Relaxed surfaces of Zn2SiO4 (Pnma)

Miller indices refer to the conventional cell with roughly a = 10.3 Å, b = 6.7 Å, c = 5.1 Å. A slab's termination, or an adsorbate's site, needn't be the most stable one. Unless it was free, the lattice is the bulk crystal's, which may come from another functional.

A (210) slab (48 O, 12 Si and 24 Zn atoms), relaxed in r2SCAN:
84
Lattice="5.0637 0 0 0 16.8197 0 0 0 25.096" pbc="T T F"
O 3.851 2.194 6.962
O 3.744 10.604 6.962
Zn 3.258 3.872 7.393
O 1.472 4.354 7.378
Zn 4.338 12.282 7.393
O 1.06 12.764 7.378
O 3.894 8.111 7.965
O 3.701 16.52 7.965
Si 4.227 1.256 8.177
Zn 0.687 8.046 8.211
Si 3.369 9.666 8.177
Zn 1.845 16.456 8.211
O 0.773 1.141 8.468
O 4.265 5.138 8.512
O 1.759 9.551 8.468
O 3.33 13.547 8.512
Si 0.823 4.983 8.683
Si 1.709 13.393 8.683
O 1.413 6.498 8.99
O 1.119 14.908 8.99
Zn 3.335 6.672 9.236
Zn 4.261 15.081 9.236
O 3.545 1.785 9.591
O 4.051 10.195 9.591
Zn 1.658 2.25 9.815
Zn 0.874 10.66 9.815
O 1.217 4.111 10.025
O 1.315 12.521 10.025
O 3.728 7.445 10.998
O 3.868 15.855 10.998
Zn 4.17 0.958 11.264
Zn 3.426 9.368 11.264
O 1.025 1.281 11.45
O 1.507 9.691 11.45
Zn 1.619 4.812 11.792
Zn 0.913 13.222 11.792
O 3.557 5.007 12.03
O 4.038 13.417 12.03
Si 4.156 6.509 12.261
Si 3.44 14.919 12.261
O 0.712 6.408 12.449
O 1.82 14.818 12.449
O 3.244 2.002 12.647
O 4.352 10.412 12.647
Si 1.624 1.901 12.835
Si 0.908 10.311 12.835
O 1.025 3.403 13.066
O 1.506 11.813 13.066
Zn 4.15 3.598 13.304
Zn 3.445 12.008 13.304
O 3.557 7.129 13.646
O 4.039 15.538 13.646
Zn 1.638 7.452 13.832
Zn 0.894 15.861 13.832
O 1.196 0.964 14.098
O 1.336 9.374 14.098
O 3.749 4.299 15.071
O 3.846 12.709 15.071
Zn 4.19 6.16 15.281
Zn 3.405 14.57 15.281
O 1.013 6.625 15.505
O 1.519 15.034 15.505
Zn 0.803 1.738 15.86
Zn 1.729 10.148 15.86
O 3.945 1.912 16.106
O 3.651 10.322 16.106
Si 3.355 3.426 16.413
Si 4.241 11.836 16.413
O 1.733 3.272 16.584
O 3.305 7.269 16.628
O 0.799 11.682 16.584
O 4.29 15.679 16.628
Zn 3.219 0.364 16.885
Si 1.695 7.154 16.919
Zn 4.377 8.774 16.885
Si 0.837 15.564 16.919
O 1.362 0.299 17.131
O 1.17 8.709 17.131
O 4.003 4.056 17.718
Zn 0.726 4.538 17.703
O 3.592 12.466 17.718
Zn 1.806 12.948 17.703
O 1.32 6.216 18.134
O 1.212 14.625 18.134

A (011) slab (48 O, 12 Si and 24 Zn atoms), relaxed in r2SCAN:
84
Lattice="8.3637 0 0 0 10.2791 0 0 0 25.171" pbc="T T F"
O 0.64 1.188 6.962
O 4.822 3.951 6.962
Zn 2.347 1.588 7.507
Zn 6.529 3.551 7.507
O 6.77 6.82 7.581
O 2.588 8.599 7.581
O 6.567 1.658 7.927
O 2.385 3.482 7.927
Zn 2.2 6.861 8.111
Zn 6.382 8.557 8.111
Si 8.033 0.99 8.21
Si 3.851 4.149 8.21
O 3.693 0.604 8.41
O 7.875 4.535 8.41
O 3.595 5.712 8.64
O 7.777 9.706 8.64
Si 7.546 6.099 8.78
Si 3.364 9.32 8.78
O 0.606 6.825 9.152
O 4.788 8.593 9.152
Zn 5.159 1.56 9.282
Zn 0.977 3.579 9.282
O 0.321 1.73 9.535
O 4.503 3.409 9.535
Zn 4.763 6.701 9.856
Zn 0.581 8.717 9.856
O 6.627 6.222 10.146
O 2.445 9.197 10.146
O 5.933 1.148 11.02
O 1.752 3.992 11.02
Zn 7.815 1.617 11.271
Zn 3.633 3.523 11.271
O 3.831 6.833 11.575
O 8.013 8.586 11.575
Zn 7.394 6.721 11.867
Zn 3.212 8.698 11.867
O 3.53 1.669 11.98
O 7.712 3.471 11.98
Si 4.958 0.953 12.315
Si 0.776 4.187 12.315
O 0.585 0.618 12.511
O 4.767 4.521 12.511
O 0.531 5.758 12.66
O 4.713 9.661 12.66
Si 4.522 6.092 12.856
Si 0.34 9.326 12.856
O 5.95 6.808 13.191
O 1.768 8.61 13.191
Zn 2.086 1.581 13.304
Zn 6.268 3.558 13.304
O 5.649 1.693 13.596
O 1.467 3.446 13.596
Zn 1.665 6.756 13.9
Zn 5.846 8.662 13.9
O 3.546 6.287 14.151
O 7.728 9.131 14.151
O 2.852 1.082 15.025
O 7.034 4.057 15.025
Zn 4.717 1.562 15.315
Zn 0.535 3.578 15.315
O 0.795 6.87 15.636
O 4.977 8.549 15.636
Zn 4.321 6.7 15.889
Zn 0.139 8.719 15.889
O 0.51 1.686 16.019
O 4.692 3.454 16.019
Si 1.934 0.959 16.391
Si 6.116 4.18 16.391
O 5.885 0.573 16.531
O 1.703 4.567 16.531
O 5.787 5.744 16.761
O 1.605 9.675 16.761
Si 1.447 6.13 16.961
Si 5.629 9.289 16.961
Zn 7.28 1.722 17.06
Zn 3.098 3.418 17.06
O 2.913 6.797 17.244
O 7.095 8.621 17.244
O 2.71 1.681 17.59
O 6.892 3.459 17.59
Zn 7.133 6.728 17.664
Zn 2.951 8.691 17.664
O 0.476 6.328 18.209
O 4.658 9.091 18.209

A (100) slab (16 O, 4 Si and 8 Zn atoms), relaxed in r2SCAN:
28
Lattice="5.0637 0 0 0 6.6566 0 0 0 22.4287" pbc="T T F"
O 0.98 0.288 7.167
O 0.98 3.04 7.167
Zn 4.231 0.059 7.39
O 3.21 1.664 7.378
Zn 4.231 3.269 7.39
Si 1.591 1.664 7.724
O 3.67 4.992 7.982
O 1.387 1.664 9.379
Si 3.399 4.992 9.597
O 1.814 4.992 9.94
O 4.053 3.646 10.242
O 4.053 6.339 10.242
Zn 0.923 0.025 10.278
Zn 0.923 3.304 10.278
O 1.521 0.318 12.187
O 1.521 3.011 12.187
Zn 3.455 3.353 12.151
Zn 3.455 6.632 12.151
O 4.346 1.664 12.488
Si 0.868 1.664 12.832
O 3.918 4.992 13.05
O 1.138 1.664 14.447
Si 4.123 4.992 14.704
Zn 1.699 3.388 15.039
Zn 1.699 6.597 15.039
O 0.678 4.992 15.051
O 3.512 3.616 15.262
O 3.512 6.369 15.262

A (310) slab (64 O, 16 Si and 32 Zn atoms), relaxed in r2SCAN:
112
Lattice="5.0637 0 0 0 22.4601 0 0 0 27.4569" pbc="T T F"
O 3.748 21.311 7.042
Zn 4.239 0.621 7.147
O 0.944 1.15 7.076
O 3.235 2.11 7.942
Si 1.613 2.007 8.241
O 3.918 18.99 8.445
Si 3.39 20.563 8.386
O 1.042 3.494 8.503
O 3.843 12.932 8.64
O 1.478 15.123 8.619
Zn 4.271 3.493 8.682
Zn 3.271 14.674 8.729
Zn 0.708 18.952 8.717
O 1.782 20.473 8.695
O 4.274 16.147 9.551
O 1.392 1.204 9.699
O 4.074 21.312 9.695
Si 0.83 16.016 9.76
O 1.429 17.557 9.754
Zn 0.895 21.832 9.784
Si 4.2 12.245 10.017
Zn 3.35 17.804 9.957
O 3.71 4.715 10.074
O 3.67 10.675 10.106
O 1.077 6.796 10.28
O 0.744 12.174 10.341
Zn 4.328 6.474 10.395
Zn 1.818 10.654 10.377
O 3.312 7.877 11.205
Zn 0.938 2.22 11.264
O 3.516 13.039 11.297
O 1.202 15.415 11.252
Si 1.695 7.717 11.425
O 1.082 9.248 11.396
Zn 1.631 13.549 11.423
O 4.06 2.487 11.472
Si 3.416 3.981 11.504
Zn 3.422 20.805 11.47
Zn 4.238 9.534 11.645
O 3.712 18.857 11.576
O 1.501 21.145 11.595
O 1.831 3.861 11.829
O 4.344 22.09 12.646
O 4.077 4.888 12.697
O 1.507 1.067 12.809
Si 0.902 22.013 12.835
Zn 0.938 5.182 12.936
O 1.326 7.099 12.898
Zn 1.603 16.419 12.864
Zn 3.44 1.325 12.972
Si 4.136 18.173 12.992
Zn 4.151 12.562 13.101
O 3.54 16.654 13.063
O 3.844 10.626 13.201
O 1.006 12.906 13.215
O 0.692 18.109 13.196
O 3.538 19.039 14.242
O 3.224 13.836 14.261
O 1.312 21.319 14.256
O 1.008 15.291 14.394
Zn 1.619 19.383 14.356
Zn 3.47 4.303 14.521
Zn 0.908 8.16 14.484
Si 1.604 13.772 14.465
O 3.857 2.386 14.559
O 4.039 8.418 14.648
Si 3.434 9.933 14.622
Zn 4.135 15.526 14.593
O 1.545 4.597 14.759
O 1.812 9.855 14.811
O 4.362 5.624 15.628
Zn 1.706 22.411 15.812
O 4.032 10.8 15.862
O 1.18 13.088 15.881
Si 4.227 1.768 16.031
Si 0.884 5.504 15.953
O 1.528 6.998 15.985
Zn 0.89 11.14 15.986
Zn 4.163 18.396 16.034
O 3.614 0.237 16.06
Zn 3.47 7.265 16.193
O 3.733 16.53 16.205
O 0.984 18.906 16.16
O 0.78 1.608 16.252
Zn 1.796 3.011 17.062
O 3.275 19.771 17.116
Zn 4.349 21.291 17.08
O 3.609 2.689 17.177
O 1.178 4.77 17.383
Si 1.668 19.7 17.44
O 1.139 21.27 17.351
Zn 0.818 14.141 17.5
Zn 3.427 10.113 17.673
O 3.961 14.388 17.703
Si 3.362 15.929 17.697
O 3.923 8.281 17.758
O 1.542 10.633 17.762
O 1.742 15.798 17.906
Zn 3.24 12.993 18.74
Zn 0.739 17.271 18.728
Zn 1.739 5.992 18.775
O 4.314 11.472 18.762
O 4.01 16.822 18.838
O 1.311 19.013 18.817
O 3.574 5.991 18.954
O 1.387 12.955 19.012
Si 0.859 11.382 19.071
Si 4.145 7.478 19.216
O 0.703 7.375 19.515
Zn 1.708 8.864 20.31
O 3.476 8.335 20.381
O 1.216 10.634 20.415

A (410) slab (80 O, 20 Si and 40 Zn atoms), relaxed in r2SCAN with the first 76 atoms held:
140
Lattice="5.0637 0 0 0 28.5417 0 0 0 28.9207" pbc="T T F"
O 4.025 2.811 11.347
O 1.806 4.242 11.34
O 3.571 17.081 11.347
O 0.726 18.513 11.34
Zn 4.176 12.995 11.765
O 1.039 13.332 11.819
Zn 3.42 27.265 11.765
O 1.493 27.602 11.819
O 1.206 7.538 12.045
O 1.326 21.809 12.045
O 3.857 11.092 12.081
O 3.738 25.362 12.081
O 4.025 5.298 12.307
O 3.571 19.569 12.307
Zn 0.888 5.635 12.361
Zn 1.644 19.906 12.361
O 4.338 0.117 12.786
O 1.493 1.548 12.779
O 3.258 14.387 12.786
O 1.039 15.819 12.779
Si 0.895 0.043 12.977
Zn 3.42 1.834 12.966
Si 1.637 14.313 12.977
Zn 4.176 16.105 12.966
Si 3.426 10.526 13.546
Si 4.169 24.797 13.546
Zn 0.888 8.735 13.558
Zn 1.644 23.005 13.558
O 4.025 9.021 13.744
O 1.806 10.452 13.738
O 3.571 23.291 13.744
O 0.726 24.723 13.738
Zn 3.42 4.934 14.162
O 1.493 5.271 14.216
Zn 4.176 19.204 14.162
O 1.039 19.542 14.216
O 1.206 13.748 14.442
O 1.326 28.019 14.442
O 3.738 3.031 14.479
O 3.857 17.302 14.479
O 4.025 11.508 14.705
O 3.571 25.779 14.705
Zn 0.888 11.845 14.759
Zn 1.644 26.116 14.759
O 4.338 6.327 15.183
O 1.493 7.758 15.176
O 3.258 20.597 15.183
O 1.039 22.029 15.176
Si 0.895 6.253 15.375
Zn 3.42 8.044 15.363
Si 1.637 20.523 15.375
Zn 4.176 22.315 15.363
Si 4.169 2.465 15.943
Si 3.426 16.736 15.943
Zn 1.644 0.674 15.955
Zn 0.888 14.944 15.955
O 3.571 0.96 16.142
O 0.726 2.391 16.135
O 4.025 15.23 16.142
O 1.806 16.662 16.135
Zn 3.42 11.144 16.559
O 1.493 11.481 16.613
Zn 4.176 25.414 16.559
O 1.039 25.752 16.613
O 1.326 5.687 16.839
O 1.206 19.958 16.839
O 3.738 9.241 16.876
O 3.857 23.512 16.876
O 3.571 3.447 17.102
O 4.025 17.718 17.102
Zn 1.644 3.784 17.156
Zn 0.888 18.055 17.156
O 4.338 12.536 17.58
O 1.493 13.968 17.574
O 3.258 26.807 17.58
O 1.039 28.239 17.574
O 1.001 0.99 7.052
Zn 4.288 0.5 7.201
O 3.786 27.272 7.3
O 3.278 2.058 7.844
Si 1.647 1.997 8.108
O 1.079 3.505 8.14
Zn 4.317 3.531 8.393
Si 3.41 26.688 8.718
O 3.94 25.13 8.958
O 1.798 26.634 9.018
Zn 0.731 25.126 9.232
O 1.011 7.111 9.448
O 1.495 21.369 9.424
O 1.372 1.381 9.649
Zn 3.292 20.945 9.614
O 3.807 4.883 9.68
Zn 4.287 6.718 9.671
O 3.775 19.166 9.664
O 4.079 27.578 9.94
Zn 0.903 28.105 9.944
O 3.244 8.189 10.337
O 4.314 22.432 10.36
O 1.46 23.861 10.426
Si 1.599 8.133 10.534
O 1.047 9.647 10.485
Si 0.877 22.318 10.541
Zn 3.383 24.125 10.593
Zn 4.303 9.672 10.857
Zn 0.911 2.526 11.119
Si 4.165 18.62 11.091
Si 3.411 4.308 11.157
Zn 1.734 16.983 11.493
Zn 4.266 28.338 17.428
Si 0.879 12.471 17.764
Zn 3.443 14.253 17.802
Si 1.633 26.701 17.83
Zn 1.771 7.107 18.063
Zn 0.851 21.195 18.328
O 3.579 7.132 18.436
Si 4.131 8.646 18.387
Si 3.409 23.003 18.38
O 3.992 21.46 18.495
O 0.712 8.59 18.584
O 1.782 22.888 18.561
Zn 3.435 17.216 18.976
O 1.547 17.743 18.98
Zn 1.756 10.061 19.249
O 1.275 11.896 19.24
O 3.904 15.398 19.272
Zn 0.76 24.376 19.306
O 1.244 26.154 19.257
O 3.543 9.668 19.473
O 4.027 23.951 19.497
Zn 3.263 20.195 19.689
O 4.33 18.687 19.903
O 1.408 20.19 19.963
Si 0.878 18.633 20.203
Zn 1.786 13.248 20.527
O 3.611 13.274 20.781
Si 4.179 14.782 20.813
O 0.746 14.721 21.076
O 1.254 18.048 21.62
Zn 1.756 16.279 21.72
O 3.533 15.789 21.869
